Relaxed structures: I4mm Pb2ZrTiO6(110) [perovskite (100)] on P-4m2 InGaP2(100) [zincblende (110)]

2 cells of Pb2ZrTiO6(110) on 3 of InGaP2(100), with [1-11] along [001]; the film is strained by +4.1% and −1.5% in the plane and −0.5% along its normal. The learned potential PET-MAD placed the film on the substrate, for up to three pairs of terminations. DFT then relaxed up to 6 Å on each side of the interface, with the rest of the substrate held and the rest of the film rigid, and the same atoms of each slab alone.

The interface (18 Ga, 18 In, 60 O, 36 P, 20 Pb, 10 Ti and 10 Zr atoms), relaxed in r2SCAN+rVV10:
172
Lattice="0 5.7092 0 -11.954 0 0 0 0 56" pbc="T T F"
P -7.974 1.449 6.743
P -3.989 1.449 6.743
P -0.005 1.449 6.743
Ga -9.965 2.497 7.437
Ga -5.981 2.497 7.437
Ga -1.996 2.497 7.437
In -11.952 0.016 8.88
In -7.968 0.016 8.88
In -3.983 0.016 8.88
P -9.962 4.179 9.055
P -5.977 4.179 9.055
P -1.992 4.179 9.055
P -11.952 1.523 10.964
P -7.968 1.523 10.964
P -3.983 1.523 10.964
Ga -9.959 2.837 11.028
Ga -5.975 2.837 11.028
Ga -1.99 2.837 11.028
In -7.969 0 12.987
In -3.985 0 12.987
In 0 0 12.987
P -9.962 4.161 12.987
P -5.977 4.161 12.987
P -1.992 4.161 12.987
P -7.969 1.548 14.979
P -3.985 1.548 14.979
P 0 1.548 14.979
Ga -9.962 2.855 14.979
Ga -5.977 2.855 14.979
Ga -1.992 2.855 14.979
In -7.969 0 16.971
In -3.985 0 16.971
In 0 0 16.971
P -9.962 4.161 16.971
P -5.977 4.161 16.971
P -1.992 4.161 16.971
P -7.969 1.548 18.964
P -3.985 1.548 18.964
P 0 1.548 18.964
Ga -9.962 2.855 18.964
Ga -5.977 2.855 18.964
Ga -1.992 2.855 18.964
In -7.969 0 20.956
In -3.985 0 20.956
In 0 0 20.956
P -9.962 4.161 20.956
P -5.977 4.161 20.956
P -1.992 4.161 20.956
P -7.969 1.548 22.948
P -3.985 1.548 22.948
P 0 1.548 22.948
Ga -9.962 2.855 22.948
Ga -5.977 2.855 22.948
Ga -1.992 2.855 22.948
In -11.916 0.007 24.944
P -6.008 4.157 24.925
P -1.973 4.183 24.889
In -4.008 5.678 24.922
In -7.983 0.044 25.001
P -9.949 4.151 24.953
Ga -1.985 2.83 26.811
P -3.973 1.562 26.881
Ga -5.968 2.866 26.923
P -11.93 1.546 26.963
P -7.98 1.591 27.033
Ga -9.952 2.932 27.009
In -3.907 5.595 28.716
In -0.18 5.521 28.769
P -2.06 3.894 28.854
P -5.922 4.14 28.871
In -7.916 5.641 28.964
P -9.935 4.085 29.091
O -4.135 0.51 30.829
O -0.866 0.733 30.751
O -7.554 0.93 30.826
Zr -2.096 2.323 31.242
Zr -8.528 2.57 31.332
Ti -5.191 4.779 31.343
O -10.221 1.082 31.546
O -3.939 3.506 31.519
O -7.008 3.86 31.593
O -0.827 3.695 31.713
Ti -11.306 5.346 31.656
O -10.001 4.064 32.015
Pb -8.112 5.355 33.076
O -5.461 5.335 33.159
O -2.532 1.966 33.25
Pb -5.005 2.134 33.291
O -8.501 2.253 33.366
Pb -11.126 2.428 33.425
Pb -2.255 5.044 33.427
O -11.85 5.576 33.374
O -4.004 3.643 35.111
O -1.15 3.729 35.217
O -4.003 0.95 35.345
O -7.005 0.954 35.337
Ti -2.335 2.231 35.303
Ti -8.241 2.317 35.269
O -9.968 3.725 35.251
O -7.043 3.774 35.318
Zr -5.368 5.116 35.272
Zr -11.263 5.203 35.348
O -9.967 0.999 35.372
O -1.144 0.881 35.466
Pb -11.014 2.227 37.248
Pb -5.037 2.227 37.248
O -8.602 2.387 37.222
O -2.625 2.387 37.222
Pb -8.027 5.079 37.32
Pb -2.05 5.079 37.32
O -11.59 5.239 37.354
O -5.613 5.239 37.354
O -7.002 0.842 39.287
O -1.025 0.842 39.287
O -10.086 0.942 39.288
O -4.109 0.942 39.288
Zr -8.308 2.29 39.286
Zr -2.331 2.29 39.286
O -10.06 3.805 39.288
O -4.083 3.805 39.288
O -7.025 3.871 39.288
O -1.048 3.871 39.288
Ti -11.268 5.154 39.286
Ti -5.291 5.154 39.286
Pb -8.026 5.081 41.245
Pb -2.049 5.081 41.245
O -11.59 5.242 41.219
O -5.613 5.242 41.219
Pb -11.015 2.224 41.316
Pb -5.038 2.224 41.316
O -8.602 2.384 41.351
O -2.625 2.384 41.351
O -7.072 0.95 43.284
O -1.095 0.95 43.284
O -10.013 1.017 43.285
O -4.036 1.017 43.285
Ti -8.28 2.299 43.283
Ti -2.303 2.299 43.283
O -9.99 3.697 43.283
O -4.013 3.697 43.283
O -7.097 3.797 43.285
O -1.12 3.797 43.285
Zr -11.296 5.144 43.283
Zr -5.319 5.144 43.283
Pb -11.03 2.265 45.203
O -8.599 2.314 45.213
Pb -5.053 2.265 45.203
O -2.622 2.314 45.213
O -11.62 5.24 45.342
Pb -8.039 5.244 45.254
O -5.643 5.24 45.342
Pb -2.062 5.244 45.254
O -7.244 0.675 47.231
O -1.267 0.675 47.231
O -10.289 1.124 47.185
O -4.312 1.124 47.185
Zr -8.314 2.406 47.303
Zr -2.337 2.406 47.303
Ti -11.27 5.159 47.319
Ti -5.293 5.159 47.319
O -6.814 3.731 47.402
O -0.837 3.731 47.402
O -9.889 3.946 47.36
O -3.912 3.946 47.36
Pb -10.941 2.089 49.203
Pb -4.964 2.089 49.203
Pb -7.875 5.372 49.19
Pb -1.898 5.372 49.19
O -11.546 5.521 49.151
O -5.569 5.521 49.151
O -8.677 1.949 49.265
O -2.7 1.949 49.265

The strained slab of I4mm Pb2ZrTiO6(110) [perovskite (100)] alone (60 O, 20 Pb, 10 Ti and 10 Zr atoms), relaxed in r2SCAN+rVV10:
100
Lattice="0 5.7092 0 -11.954 0 0 0 0 32" pbc="T T F"
O -6.926 0.729 6.951
O -0.968 3.9 7.001
O -10.113 0.809 7.065
O -4.134 3.82 7.095
O -4.074 0.917 7.164
O -1.037 0.962 7.245
Zr -8.308 2.161 7.172
Zr -2.365 2.461 7.171
O -10.062 3.7 7.152
Ti -11.288 5.054 7.243
O -7.011 3.671 7.273
Ti -5.331 5.289 7.255
Pb -11.167 2.171 8.834
Pb -5.165 2.453 8.905
Pb -8.123 4.933 9.046
O -11.548 5.152 9.032
O -5.591 5.228 9.042
Pb -2.133 5.379 8.965
O -8.57 2.171 9.107
O -2.596 2.423 9.109
O -1.125 0.929 10.985
O -9.945 3.672 11.034
O -7.103 3.717 11.004
O -7.09 0.874 11.133
O -9.99 0.96 11.149
O -3.99 0.974 11.111
Ti -8.313 2.233 11.098
Ti -2.318 2.349 11.097
O -4.012 3.672 11.071
Zr -11.27 5.109 11.111
Zr -5.289 5.178 11.115
O -1.1 3.762 11.154
Pb -11.014 2.213 13.035
Pb -5.037 2.213 13.035
O -8.601 2.373 13.009
O -2.624 2.373 13.009
Pb -8.026 5.065 13.106
Pb -2.049 5.065 13.106
O -11.59 5.225 13.14
O -5.612 5.225 13.14
O -7.001 0.828 15.073
O -1.024 0.828 15.073
O -10.085 0.928 15.074
O -4.108 0.928 15.074
Zr -8.307 2.276 15.073
Zr -2.33 2.276 15.073
O -10.059 3.791 15.074
O -4.082 3.791 15.074
O -7.024 3.858 15.075
O -1.047 3.858 15.075
Ti -11.268 5.14 15.072
Ti -5.29 5.14 15.072
Pb -8.025 5.067 17.031
Pb -2.048 5.067 17.031
O -11.59 5.228 17.005
O -5.613 5.228 17.005
Pb -11.015 2.21 17.102
Pb -5.038 2.21 17.102
O -8.601 2.37 17.137
O -2.624 2.37 17.137
O -7.071 0.936 19.07
O -1.094 0.936 19.07
O -10.013 1.003 19.071
O -4.036 1.003 19.071
Ti -8.279 2.285 19.069
Ti -2.302 2.285 19.069
O -9.99 3.683 19.07
O -4.013 3.683 19.07
O -7.097 3.783 19.071
O -1.119 3.783 19.071
Zr -11.296 5.131 19.069
Zr -5.319 5.131 19.069
Pb -11.029 2.251 20.989
O -8.599 2.3 20.999
Pb -5.052 2.251 20.989
O -2.622 2.3 20.999
Pb -8.038 5.23 21.04
Pb -2.061 5.23 21.04
O -11.62 5.226 21.128
O -5.643 5.226 21.128
O -7.243 0.661 23.017
O -1.266 0.661 23.017
O -10.288 1.11 22.971
O -4.311 1.11 22.971
Zr -8.313 2.392 23.09
Zr -2.336 2.392 23.09
O -9.888 3.932 23.147
O -3.911 3.932 23.147
Ti -11.269 5.145 23.105
Ti -5.292 5.145 23.105
O -6.814 3.717 23.188
O -0.837 3.717 23.188
O -11.546 5.507 24.937
O -5.569 5.507 24.937
Pb -10.941 2.075 24.989
Pb -4.964 2.075 24.989
Pb -7.875 5.358 24.977
Pb -1.898 5.358 24.977
O -8.677 1.935 25.051
O -2.7 1.935 25.051

The interface (18 Ga, 18 In, 60 O, 36 P, 20 Pb, 10 Ti and 10 Zr atoms), relaxed in r2SCAN+rVV10:
172
Lattice="0 5.7092 0 -11.954 0 0 0 0 56" pbc="T T F"
P -9.967 3.951 6.694
P -5.983 3.951 6.694
P -1.998 3.951 6.694
In -7.976 5.305 7.261
In -3.991 5.305 7.261
In -0.006 5.305 7.261
P -7.969 1.534 8.834
P -3.984 1.534 8.834
P 0.001 1.534 8.834
Ga -9.96 2.845 8.805
Ga -5.975 2.845 8.805
Ga -1.99 2.845 8.805
P -9.962 4.134 10.834
P -5.978 4.134 10.834
P -1.993 4.134 10.834
In -7.968 5.697 10.866
In -3.984 5.697 10.866
In 0.001 5.697 10.866
P -7.969 1.548 12.835
P -3.985 1.548 12.835
P 0 1.548 12.835
Ga -9.962 2.855 12.835
Ga -5.977 2.855 12.835
Ga -1.992 2.855 12.835
In -7.969 0 14.827
In -3.985 0 14.827
In 0 0 14.827
P -9.962 4.161 14.827
P -5.977 4.161 14.827
P -1.992 4.161 14.827
P -7.969 1.548 16.82
P -3.985 1.548 16.82
P 0 1.548 16.82
Ga -9.962 2.855 16.82
Ga -5.977 2.855 16.82
Ga -1.992 2.855 16.82
In -7.969 0 18.812
In -3.985 0 18.812
In 0 0 18.812
P -9.962 4.161 18.812
P -5.977 4.161 18.812
P -1.992 4.161 18.812
P -7.969 1.548 20.804
P -3.985 1.548 20.804
P 0 1.548 20.804
Ga -9.962 2.855 20.804
Ga -5.977 2.855 20.804
Ga -1.992 2.855 20.804
In -7.969 0 22.797
In -3.985 0 22.797
In 0 0 22.797
P -9.962 4.161 22.797
P -5.977 4.161 22.797
P -1.992 4.161 22.797
Ga -9.966 2.816 24.701
P -7.958 1.548 24.792
P -3.976 1.522 24.839
P -0.024 1.55 24.802
Ga -5.969 2.849 24.778
Ga -2 2.876 24.833
P -9.968 4.296 26.547
In -7.935 0.039 26.831
P -6.004 4.147 26.766
In -0.037 0.054 26.854
P -1.958 4.136 26.913
In -3.98 5.641 26.851
Ga -9.968 2.628 28.072
Ga -6.053 2.775 28.7
P -4.041 1.502 28.792
Ga -1.957 2.641 28.834
P -11.769 1.5 28.941
P -8.11 1.531 28.884
O -6.026 3.766 30.263
O -2.103 3.002 30.762
Zr -9.803 1.45 31.221
Zr -3.443 1.356 31.39
O -2.163 5.666 31.427
O -5.392 0.506 31.545
Ti -6.65 4.88 31.484
O -11.341 2.901 31.616
Ti -0.724 4.278 31.596
O -8.336 5.689 31.64
O -8.473 2.847 31.705
O -11.321 5.577 31.66
Pb -9.668 4.281 33.111
Pb -6.915 1.828 33.201
O -6.483 4.187 33.214
O -3.713 1.859 33.338
O -1.112 4.11 33.343
O -9.934 1.419 33.446
Pb -0.36 1.459 33.423
Pb -3.642 4.324 33.671
O -5.224 0.145 35.266
O -2.423 0.137 35.325
Ti -9.582 1.503 35.304
Ti -3.688 1.56 35.332
O -8.326 2.882 35.256
Zr -6.642 4.45 35.336
O -11.314 0.13 35.359
O -8.335 0.081 35.369
O -11.33 2.834 35.371
O -5.306 2.898 35.429
Zr -0.668 4.373 35.394
O -2.511 3.033 35.455
O -9.91 1.464 37.275
O -3.933 1.464 37.275
Pb -6.345 1.625 37.301
Pb -0.368 1.625 37.301
O -6.921 4.322 37.407
O -0.944 4.322 37.407
Pb -9.335 4.482 37.372
Pb -3.358 4.482 37.372
O -11.368 0.047 39.34
O -5.391 0.047 39.34
Zr -9.616 1.561 39.339
Zr -3.639 1.561 39.339
O -11.393 2.909 39.341
O -5.417 2.909 39.341
O -8.31 3.009 39.339
O -2.333 3.009 39.339
Ti -6.599 4.407 39.339
Ti -0.622 4.407 39.339
O -8.333 5.689 39.341
O -2.356 5.689 39.341
O -6.921 4.319 41.272
O -0.944 4.319 41.272
Pb -9.334 4.479 41.298
Pb -3.357 4.479 41.298
O -9.909 1.467 41.403
O -3.933 1.467 41.403
Pb -6.346 1.627 41.369
Pb -0.369 1.627 41.369
O -8.405 0.054 43.337
O -2.428 0.054 43.337
O -11.298 0.155 43.336
O -5.321 0.155 43.336
Ti -9.587 1.552 43.335
Ti -3.61 1.552 43.335
O -11.321 2.834 43.338
O -5.344 2.834 43.338
O -8.38 2.901 43.337
O -2.402 2.901 43.337
Zr -6.627 4.416 43.336
Zr -0.65 4.416 43.336
O -9.907 1.537 45.266
O -3.93 1.537 45.266
Pb -6.361 1.587 45.255
Pb -0.384 1.587 45.255
Pb -9.347 4.316 45.306
Pb -3.37 4.316 45.306
O -6.951 4.32 45.395
O -0.974 4.32 45.395
O -11.596 2.728 47.237
O -5.619 2.728 47.237
O -8.552 3.176 47.284
O -2.575 3.176 47.284
Zr -9.622 1.445 47.356
Zr -3.645 1.445 47.356
Ti -6.601 4.401 47.371
Ti -0.624 4.401 47.371
O -11.197 5.615 47.413
O -5.22 5.615 47.413
O -8.122 0.12 47.454
O -2.145 0.12 47.454
O -6.877 4.04 49.204
O -0.9 4.04 49.204
Pb -9.183 4.189 49.243
Pb -3.206 4.189 49.243
Pb -6.272 1.762 49.256
Pb -0.295 1.762 49.256
O -9.985 1.903 49.318
O -4.008 1.903 49.318

The interface (18 Ga, 18 In, 60 O, 36 P, 20 Pb, 10 Ti and 10 Zr atoms), relaxed in r2SCAN+rVV10:
172
Lattice="0 5.7092 0 -11.954 0 0 0 0 56" pbc="T T F"
P -7.974 1.449 6.611
P -3.989 1.449 6.611
P -0.005 1.449 6.611
Ga -9.965 2.497 7.305
Ga -5.981 2.497 7.305
Ga -1.996 2.497 7.305
In -11.952 0.016 8.748
In -7.968 0.016 8.748
In -3.983 0.016 8.748
P -9.962 4.179 8.923
P -5.977 4.179 8.923
P -1.992 4.179 8.923
P -11.952 1.523 10.832
P -7.968 1.523 10.832
P -3.983 1.523 10.832
Ga -9.959 2.837 10.896
Ga -5.975 2.837 10.896
Ga -1.99 2.837 10.896
In -7.969 0 12.855
In -3.985 0 12.855
In 0 0 12.855
P -9.962 4.161 12.855
P -5.977 4.161 12.855
P -1.992 4.161 12.855
P -7.969 1.548 14.847
P -3.985 1.548 14.847
P 0 1.548 14.847
Ga -9.962 2.855 14.847
Ga -5.977 2.855 14.847
Ga -1.992 2.855 14.847
In -7.969 0 16.839
In -3.985 0 16.839
In 0 0 16.839
P -9.962 4.161 16.839
P -5.977 4.161 16.839
P -1.992 4.161 16.839
P -7.969 1.548 18.832
P -3.985 1.548 18.832
P 0 1.548 18.832
Ga -9.962 2.855 18.832
Ga -5.977 2.855 18.832
Ga -1.992 2.855 18.832
In -7.969 0 20.824
In -3.985 0 20.824
In 0 0 20.824
P -9.962 4.161 20.824
P -5.977 4.161 20.824
P -1.992 4.161 20.824
P -7.969 1.548 22.817
P -3.985 1.548 22.817
P 0 1.548 22.817
Ga -9.962 2.855 22.817
Ga -5.977 2.855 22.817
Ga -1.992 2.855 22.817
P -9.99 4.147 24.803
P -1.962 4.148 24.801
P -5.973 4.169 24.773
In -7.994 5.695 24.788
In -3.954 5.698 24.791
In 0 0.04 24.881
Ga -5.963 2.831 26.732
P -8 1.599 26.775
P -3.939 1.583 26.789
Ga -10.046 2.889 26.829
Ga -1.913 2.901 26.836
P -0.004 1.496 26.983
In -3.947 5.348 28.333
In -7.944 5.371 28.309
P -5.96 3.986 28.767
P -1.987 3.967 28.92
P -9.951 4.056 28.858
In -0.021 5.544 29
O -0.116 0.28 31.183
Pb -11.147 2.787 31.431
O -6.045 0.382 31.488
Pb -2.511 0.182 31.613
O -8.858 2.528 31.602
O -3.11 2.507 31.605
Pb -5.417 2.691 31.562
Pb -8.332 0.211 31.652
O -10.286 4.252 33.238
O -1.39 4.179 33.274
Zr -11.713 5.676 33.336
O -10.513 1.555 33.418
Ti -8.658 2.87 33.416
Ti -2.715 2.869 33.373
O -7.377 4.209 33.412
O -4.237 4.254 33.403
O -1.58 1.265 33.466
Zr -5.67 5.645 33.46
O -7.573 1.303 33.603
O -4.493 1.536 33.602
Pb -11.41 2.833 35.409
O -9.062 2.838 35.369
O -2.977 2.805 35.373
O -11.935 5.654 35.435
Pb -8.413 0.025 35.517
Pb -2.41 0.042 35.483
Pb -5.391 2.791 35.457
O -6.006 5.681 35.523
Ti -11.642 0.009 37.417
Ti -5.665 0.009 37.417
O -7.399 1.292 37.419
O -1.422 1.292 37.419
O -10.434 1.358 37.419
O -4.457 1.358 37.419
Zr -8.682 2.873 37.417
Zr -2.705 2.873 37.417
O -10.459 4.221 37.419
O -4.482 4.221 37.419
O -7.376 4.321 37.418
O -1.399 4.321 37.418
O -5.987 5.63 39.35
O -0.01 5.63 39.35
Pb -8.4 0.082 39.376
Pb -2.423 0.082 39.376
Pb -11.389 2.939 39.447
Pb -5.412 2.939 39.447
O -8.975 2.779 39.481
O -2.998 2.779 39.481
Zr -11.67 0.018 41.414
Zr -5.693 0.018 41.414
O -7.471 1.366 41.416
O -1.494 1.366 41.416
O -10.364 1.466 41.414
O -4.387 1.466 41.414
Ti -8.653 2.864 41.414
Ti -2.676 2.864 41.414
O -10.387 4.146 41.416
O -4.41 4.146 41.416
O -7.445 4.213 41.415
O -1.468 4.213 41.415
O -8.976 2.776 43.346
O -2.999 2.776 43.346
Pb -8.4 0.084 43.444
Pb -2.423 0.084 43.444
Pb -11.388 2.936 43.372
Pb -5.411 2.936 43.372
O -5.987 5.633 43.478
O -0.01 5.633 43.478
Ti -11.632 0.002 45.383
Ti -5.655 0.002 45.383
O -7.381 1.325 45.37
O -1.404 1.325 45.37
O -10.437 1.383 45.394
O -4.46 1.383 45.394
Zr -8.674 2.857 45.375
Zr -2.697 2.857 45.375
O -10.45 4.264 45.38
O -4.473 4.264 45.38
O -7.387 4.354 45.453
O -1.41 4.354 45.453
O -11.918 0.01 47.38
O -5.941 0.01 47.38
O -8.943 2.822 47.444
O -2.966 2.822 47.444
Pb -8.441 5.674 47.477
Pb -2.464 5.674 47.477
Pb -11.466 2.851 47.624
Pb -5.489 2.851 47.624
Ti -8.665 2.829 49.226
Ti -2.688 2.829 49.226
O -7.437 4.232 49.335
O -1.46 4.232 49.335
Zr -11.658 5.707 49.321
Zr -5.681 5.707 49.321
O -7.438 1.45 49.371
O -1.461 1.45 49.371
O -10.334 1.49 49.391
O -4.356 1.49 49.391
O -10.334 4.215 49.358
O -4.357 4.215 49.358

The strained slab of I4mm Pb2ZrTiO6(110) [perovskite (100)] alone (60 O, 20 Pb, 10 Ti and 10 Zr atoms), relaxed in r2SCAN+rVV10:
100
Lattice="0 5.7092 0 -11.954 0 0 0 0 32" pbc="T T F"
O -6.063 0.36 7.029
O -0.086 0.36 7.029
Pb -8.325 0.203 7.099
Pb -2.347 0.203 7.099
O -8.941 2.483 7.141
O -2.964 2.483 7.141
Pb -11.245 2.632 7.104
Pb -5.268 2.632 7.104
O -7.274 4.068 8.923
O -1.297 4.068 8.923
O -10.169 4.275 8.896
O -4.192 4.275 8.896
Ti -8.658 2.846 8.969
Ti -2.681 2.846 8.969
Zr -11.668 5.603 8.985
Zr -5.691 5.603 8.985
O -7.657 1.189 9.108
O -1.68 1.189 9.108
O -10.587 1.616 9.06
O -4.61 1.616 9.06
O -9.001 2.764 10.946
O -3.024 2.764 10.946
Pb -11.4 2.767 11.033
Pb -5.423 2.767 11.032
Pb -8.415 0.045 11.088
Pb -2.438 0.045 11.088
O -5.983 5.703 11.072
O -0.006 5.703 11.072
Ti -11.64 0.004 13.005
Ti -5.663 0.004 13.005
O -7.397 1.286 13.007
O -1.42 1.286 13.007
O -10.432 1.353 13.006
O -4.455 1.353 13.006
Zr -8.68 2.868 13.005
Zr -2.703 2.868 13.005
O -10.457 4.216 13.007
O -4.48 4.216 13.007
O -7.374 4.316 13.005
O -1.397 4.316 13.005
O -5.985 5.625 14.937
O -0.008 5.625 14.937
Pb -8.398 0.076 14.963
Pb -2.421 0.076 14.963
Pb -11.387 2.934 15.035
Pb -5.41 2.934 15.035
O -8.973 2.774 15.069
O -2.996 2.774 15.069
Zr -11.668 0.013 17.002
Zr -5.691 0.013 17.002
O -7.469 1.361 17.003
O -1.492 1.361 17.003
O -10.362 1.461 17.002
O -4.385 1.461 17.002
Ti -8.651 2.859 17.001
Ti -2.674 2.859 17.001
O -10.385 4.141 17.003
O -4.408 4.141 17.003
O -7.443 4.208 17.003
O -1.466 4.208 17.003
O -8.973 2.77 18.934
O -2.997 2.77 18.934
Pb -8.398 0.079 19.031
Pb -2.421 0.079 19.031
Pb -11.386 2.931 18.96
Pb -5.409 2.931 18.96
O -5.985 5.628 19.066
O -0.008 5.628 19.066
O -7.379 1.319 20.957
O -1.402 1.319 20.957
O -10.435 1.378 20.982
O -4.458 1.378 20.982
Zr -8.672 2.852 20.962
Zr -2.695 2.852 20.962
O -10.448 4.259 20.968
O -7.385 4.349 21.041
O -4.471 4.259 20.968
O -1.408 4.349 21.041
Ti -11.63 5.706 20.971
Ti -5.653 5.706 20.971
O -11.916 0.004 22.968
O -5.939 0.004 22.968
O -8.941 2.817 23.031
O -2.964 2.817 23.031
Pb -8.439 5.669 23.064
Pb -2.462 5.669 23.064
Pb -11.464 2.846 23.212
Pb -5.487 2.846 23.212
Ti -8.663 2.823 24.814
Ti -2.686 2.823 24.814
O -10.332 4.209 24.946
O -7.435 4.227 24.923
O -4.355 4.209 24.946
O -1.458 4.227 24.923
Zr -11.656 5.701 24.909
Zr -5.679 5.701 24.909
O -7.436 1.444 24.959
O -1.459 1.444 24.959
O -10.332 1.485 24.978
O -4.354 1.485 24.978
